Relaxed structures from a DFT study of antisite disorder in RuSi (Pm-3m); long-range order parameter 0.75, where 1 is ordered and 0 random

They can include metastable forms, forms that only their symmetry keeps from distorting, and reference structures, such as a clean host or a free molecule. Many lattices were held, and may come from another functional. Learned potentials proposed many of the starting structures, and made any amorphous part.

A periodic cell (106 Ru and 106 Si atoms), relaxed in PBEsol with the lattice free:
212
Lattice="0.0264 -6.1448 11.6444 -8.6709 9.1481 5.7667 -11.6002 -9.1687 -2.9116" pbc="T T T"
Si -13.104 -7.436 -1.675
Si -9.978 -7.944 -1.435
Ru -14.676 -5.988 -0.06
Ru -8.609 -2.811 -0.097
Ru -8.647 -5.671 0.007
Ru -11.691 -8.688 0.061
Si -5.397 -3.551 0.112
Si -12.271 -6.383 0.377
Si -10.037 -7.271 1.184
Si -3.754 -1.666 1.202
Si -15.974 -4.41 1.35
Si -10.115 -4.355 1.395
Si -13.004 -4.239 1.361
Si -10.1 -1.532 1.431
Si -7.214 -4.677 1.495
Si -13.048 -1.477 1.455
Si -7.175 1.255 1.667
Si -4.423 1.589 1.656
Ru -13.478 -7.93 1.852
Si -7.663 -2.238 2.02
Si -1.218 -1.623 2.039
Ru -5.623 -0.561 2.216
Ru -5.604 -3.42 2.594
Ru -17.467 -0.05 2.591
Ru -2.85 0.098 2.597
Ru -11.034 -8.904 2.686
Ru -11.624 -5.945 2.667
Ru -5.869 -6.391 2.84
Ru -14.47 -5.656 2.753
Ru -2.777 -3.396 2.842
Ru -5.906 3.366 2.81
Ru -8.79 -5.818 2.916
Ru -11.468 -3.06 2.913
Ru -14.452 -2.905 2.919
Ru -11.565 -0.182 2.894
Ru -14.551 -0.08 2.88
Ru -8.698 2.526 2.927
Ru -17.374 -2.932 2.956
Ru -8.555 -0.32 3.044
Si -8.594 -9.371 3.071
Si -12.885 -10.635 4.11
Si -6.696 -1.377 4.124
Si -13.075 -7.62 4.19
Si -7.171 -4.791 4.234
Ru -4.209 -1.496 4.236
Si -10.121 4.313 4.237
Si -10.208 -10.703 4.303
Si -10.219 -7.366 4.272
Si -4.312 -4.762 4.284
Si -15.905 -4.455 4.311
Si -12.998 -4.53 4.269
Si -13.127 -1.498 4.344
Ru -4.69 1.083 4.269
Si -7.316 4.703 4.348
Si -7.282 -7.638 4.386
Si -10.148 -1.565 4.385
Si -16.217 -1.229 4.394
Si -10.12 1.246 4.414
Si -13.167 1.368 4.397
Si -7.053 1.452 4.419
Si -9.743 -4.103 4.469
Si -18.91 -1.717 4.5
Ru -1.453 -1.396 4.576
Ru -16.295 1.311 4.55
Ru -5.836 -3.286 5.383
Ru -11.538 -8.986 5.561
Ru -5.904 -6.196 5.734
Ru -14.466 -5.985 5.708
Ru -11.648 -6.046 5.72
Ru -2.892 -3.339 5.669
Ru -5.78 3.369 5.689
Ru -11.591 5.557 5.687
Ru -11.632 -11.808 5.836
Ru -8.642 -9.226 5.773
Ru -8.82 -6.223 5.79
Ru -17.364 -3.136 5.794
Ru -14.509 -3.059 5.831
Ru -11.692 -3.058 5.762
Ru -11.656 -0.171 5.811
Ru -11.516 2.69 5.834
Ru -14.417 2.921 5.763
Ru -8.657 2.87 5.795
Si -8.165 -2.613 5.911
Ru -8.754 -0.153 5.924
Ru -14.548 -0.141 5.942
Ru -8.736 5.872 5.853
Ru -14.329 -8.918 6.025
Ru -5.942 -0.543 6.145
Ru -8.762 8.794 6.075
Ru -3.3 -0.321 6.349
Ru -17.544 -0.289 6.45
Si -4.15 1.877 6.596
Si -10.227 -4.39 6.961
Si -16.1 1.641 6.975
Si -10.255 -7.696 7.078
Si -7.373 -7.589 7.135
Si -18.567 -4.613 7.12
Si -7.15 1.477 7.06
Si -10.14 -10.52 7.174
Si -12.937 -7.454 7.242
Si -1.796 -4.739 7.241
Si -15.867 -4.603 7.204
Si -13.041 -4.549 7.198
Si -6.842 -4.375 7.225
Si -4.643 -2.236 7.21
Si -10.095 4.284 7.177
Si -7.227 4.472 7.21
Si -19.258 -1.851 7.315
Si -15.881 -1.777 7.303
Si -13.062 -1.602 7.316
Si -10.217 -1.532 7.318
Si -13.041 1.324 7.255
Si -10.083 1.347 7.299
Si -12.805 4.123 7.283
Si -15.795 -7.484 7.359
Si -13.073 -10.536 7.485
Ru -4.52 -4.596 7.504
Si -6.959 -1.398 8.049
Si -8.896 -5.818 8.25
Si -5.022 0.398 8.192
Si -11.303 -12.304 8.492
Ru -8.589 -3.203 8.473
Ru -5.674 2.837 8.531
Ru -17.332 -6.015 8.55
Ru -8.67 -9.498 8.721
Si -6.047 -9.023 8.67
Ru -11.551 -8.903 8.676
Ru -14.35 -6.004 8.692
Ru -11.358 -5.993 8.661
Ru -11.53 -3.088 8.702
Ru -2.839 -2.589 8.721
Ru -11.664 -0.152 8.75
Ru -8.925 -12.346 8.798
Ru -14.479 -8.976 8.813
Ru -2.737 -6.316 8.766
Ru -17.415 -3.058 8.755
Ru -14.466 -3.105 8.78
Ru -11.541 2.727 8.752
Ru -8.602 2.74 8.829
Ru -8.635 5.652 8.751
Si -5.46 -6.155 8.895
Ru -14.602 -0.188 8.867
Ru -8.794 -0.199 8.886
Ru -7.465 -7.173 9.499
Ru -5.792 -2.994 9.491
Si -3.929 -4.444 9.846
Si -1.47 -4.415 9.902
Si -6.966 1.247 9.865
Ru -12.625 -11.137 10.027
Si -7.125 -10.926 10.013
Si -9.921 -7.561 10.057
Si -7.56 -4.696 10.089
Si -15.95 -4.59 10.131
Si -10.201 4.325 10.094
Si -10.246 -10.652 10.247
Si -12.992 -7.596 10.178
Si -15.868 -7.532 10.202
Si -12.965 -4.604 10.201
Si -13.045 -1.585 10.246
Si -4.391 -1.081 10.16
Si -13.1 1.312 10.2
Ru -4.595 -7.847 10.321
Si -10.165 -4.562 10.276
Si -15.852 -1.708 10.325
Si -10.111 -1.668 10.324
Si -10.077 1.381 10.36
Si -18.942 -4.533 10.495
Si -7.118 -1.316 10.496
Ru -17.303 -6.065 11.421
Ru -5.699 -5.378 11.373
Si -8.294 3.102 11.382
Ru -2.86 -5.675 11.489
Ru -14.448 -9.06 11.648
Ru -11.533 -8.979 11.6
Ru -14.422 -6.097 11.6
Ru -11.537 -6.114 11.61
Ru -8.658 -3.166 11.632
Ru -11.605 -3.148 11.636
Ru -17.399 -3.035 11.631
Ru -3.314 -2.773 11.576
Ru -11.589 -0.173 11.648
Ru -11.809 2.859 11.555
Si -6.548 -7.558 11.721
Ru -14.455 -3.112 11.683
Ru -5.753 0.315 11.692
Ru -8.708 5.506 11.671
Ru -8.665 -6.043 11.764
Ru -8.684 -0.309 11.8
Ru -14.482 -0.043 11.865
Si -5.985 -3.043 11.961
Ru -9.675 1.871 12.745
Ru -19.364 -4.888 12.825
Si -10.181 -4.64 13.046
Si -15.89 -7.683 13.064
Si -13.056 -4.748 13.103
Si -16.092 -4.643 13.062
Si -15.932 -1.759 13.102
Si -4.338 -1.272 13.132
Si -12.775 1.31 13.127
Si -7.276 1.543 13.11
Si -12.838 -1.672 13.204
Ru -10.127 -1.681 13.496
Si -7.674 -1.632 13.453
Ru -14.623 -3.467 14.529
Ru -11.654 -3.523 14.591
Ru -11.336 0.125 14.592
Ru -5.733 0.157 14.568
Ru -8.606 0.213 14.668
Si -9.042 2.606 14.863
Ru -13.313 -1.416 15.5
Si -7.275 1.435 16.161
Si -10.522 1.396 16.504
